Relaxed structures: Ag(111) on BeAl2O4(100) (olivine structure)

The metal film is strained to fit the substrate, and the learned potential PET-MAD placed it. DFT then relaxed the substrate's upper half and the film's two nearest planes, with the rest of the film rigid.

The substrate's slab alone (32 Al, 16 Be and 64 O atoms), relaxed in r2SCAN+rVV10:
112
Lattice="-5.464 8.831 0 -5.464 -8.831 0 0 0 28.3671" pbc="T T F"
O -5.548 -5.501 5.5
Al -4.099 -4.686 5.519
O -8.115 -1.085 5.5
O -5.548 -1.085 5.5
O -2.651 -1.085 5.5
Al -9.563 -0.27 5.519
Al -4.099 -0.271 5.519
O -8.115 3.331 5.5
O -5.548 3.33 5.5
O -2.651 3.331 5.5
Al -4.099 4.145 5.519
O -5.548 7.746 5.5
Be -6.831 -4.747 6.069
Be -6.831 -0.331 6.069
Be -1.367 -0.331 6.069
Be -6.831 4.084 6.069
O -6.831 -3.246 6.333
O -6.831 1.17 6.333
O -1.367 1.17 6.333
O -6.831 5.585 6.333
O -4.099 -3.266 6.449
O -9.563 1.15 6.449
O -4.099 1.15 6.449
O -4.099 5.565 6.449
Al -5.534 -6.652 7.04
Al -8.128 -2.237 7.04
Al -5.534 -2.237 7.04
Al -2.664 -2.237 7.04
Al -8.128 2.179 7.04
Al -5.534 2.179 7.04
Al -2.664 2.179 7.04
Al -5.534 6.594 7.04
O -6.831 -5.509 7.7
O -6.831 -1.093 7.7
O -1.367 -1.093 7.7
O -6.831 3.322 7.7
O -4.099 -5.653 7.851
O -9.563 -1.238 7.851
O -4.099 -1.238 7.851
O -4.099 3.178 7.851
Be -4.099 -4.114 8.078
Be -9.563 0.302 8.078
Be -4.099 0.302 8.078
Be -4.099 4.717 8.078
O -5.369 -7.742 8.639
O -8.293 -3.327 8.639
O -5.369 -3.327 8.639
O -2.829 -3.327 8.639
O -8.293 1.089 8.639
O -5.369 1.089 8.639
O -2.829 1.089 8.639
O -5.369 5.504 8.639
Al -6.83 -4.392 9.202
Al -6.83 0.024 9.202
Al -1.366 0.024 9.202
Al -6.83 4.439 9.202
Al -4.099 -6.605 9.655
Al -9.563 -2.189 9.655
Al -4.099 -2.189 9.655
Al -4.099 2.226 9.655
O -5.561 -5.537 10.2
O -8.101 -1.121 10.2
O -5.561 -1.121 10.2
O -2.637 -1.121 10.2
O -8.101 3.295 10.2
O -5.561 3.295 10.2
O -2.637 3.295 10.2
O -5.561 7.71 10.2
Be -6.831 -6.324 10.757
Be -6.831 -1.909 10.757
Be -1.367 -1.909 10.757
Be -6.831 2.507 10.757
O -6.831 -3.447 10.988
O -6.831 0.968 10.988
O -1.367 0.968 10.988
O -6.831 5.384 10.988
O -4.099 -3.306 11.142
O -9.563 1.109 11.142
O -4.099 1.109 11.142
O -4.099 5.525 11.142
Al -5.397 -4.448 11.8
Al -2.801 -4.448 11.8
Al -10.861 -0.033 11.8
Al -8.264 -0.033 11.8
Al -5.397 -0.033 11.8
Al -2.801 -0.033 11.8
Al -5.397 4.383 11.8
Al -2.801 4.383 11.8
O -6.831 -5.476 12.392
O -6.831 -1.06 12.392
O -1.367 -1.06 12.392
O -6.831 3.355 12.392
O -4.099 -5.458 12.505
O -9.563 -1.042 12.505
O -4.099 -1.042 12.505
O -4.099 3.373 12.505
Be -4.099 -2.542 12.776
Be -9.563 1.873 12.776
Be -4.099 1.873 12.776
Be -4.099 6.289 12.776
O -5.383 -7.712 13.341
O -8.279 -3.296 13.341
O -5.383 -3.296 13.341
O -2.815 -3.296 13.341
Al -6.831 -2.482 13.319
O -8.279 1.119 13.341
O -5.383 1.119 13.341
O -2.815 1.119 13.341
Al -6.831 1.933 13.319
Al -1.367 1.933 13.319
O -5.383 5.535 13.341
Al -6.831 6.349 13.319

The strained film alone (52 Ag atoms), relaxed in r2SCAN+rVV10:
52
Lattice="-5.464 8.831 0 -5.464 -8.831 0 0 0 28.3671" pbc="T T F"
Ag -5.68 -7.235 15.69
Ag -4.839 -4.517 15.69
Ag -6.941 -2.48 15.69
Ag -3.999 -1.8 15.69
Ag -1.056 -1.121 15.69
Ag -9.042 -0.442 15.69
Ag -6.1 0.238 15.69
Ag -3.158 0.917 15.69
Ag -8.202 2.276 15.69
Ag -5.259 2.955 15.69
Ag -2.317 3.634 15.69
Ag -7.361 4.993 15.69
Ag -4.419 5.672 15.69
Ag -6.148 -5.582 17.999
Ag -3.206 -4.902 17.999
Ag -8.249 -3.544 17.999
Ag -5.307 -2.864 17.999
Ag -2.365 -2.185 17.999
Ag -7.409 -0.826 17.999
Ag -4.466 -0.147 17.999
Ag -1.524 0.532 17.999
Ag -9.51 1.212 17.999
Ag -6.568 1.891 17.999
Ag -3.626 2.57 17.999
Ag -5.727 4.608 17.999
Ag -4.887 7.325 17.999
Ag -4.503 -5.969 20.303
Ag -6.605 -3.931 20.303
Ag -3.663 -3.252 20.303
Ag -8.706 -1.893 20.303
Ag -5.764 -1.214 20.303
Ag -2.822 -0.535 20.303
Ag -10.808 0.145 20.303
Ag -7.866 0.824 20.303
Ag -4.924 1.503 20.303
Ag -1.982 2.183 20.303
Ag -7.025 3.541 20.303
Ag -4.083 4.22 20.303
Ag -6.185 6.258 20.303
Ag -5.764 -7.101 22.655
Ag -4.924 -4.384 22.655
Ag -7.025 -2.346 22.655
Ag -4.083 -1.667 22.655
Ag -1.141 -0.987 22.655
Ag -9.127 -0.308 22.655
Ag -6.185 0.371 22.655
Ag -3.242 1.05 22.655
Ag -8.286 2.409 22.655
Ag -5.344 3.088 22.655
Ag -2.402 3.768 22.655
Ag -7.445 5.126 22.655
Ag -4.503 5.805 22.655
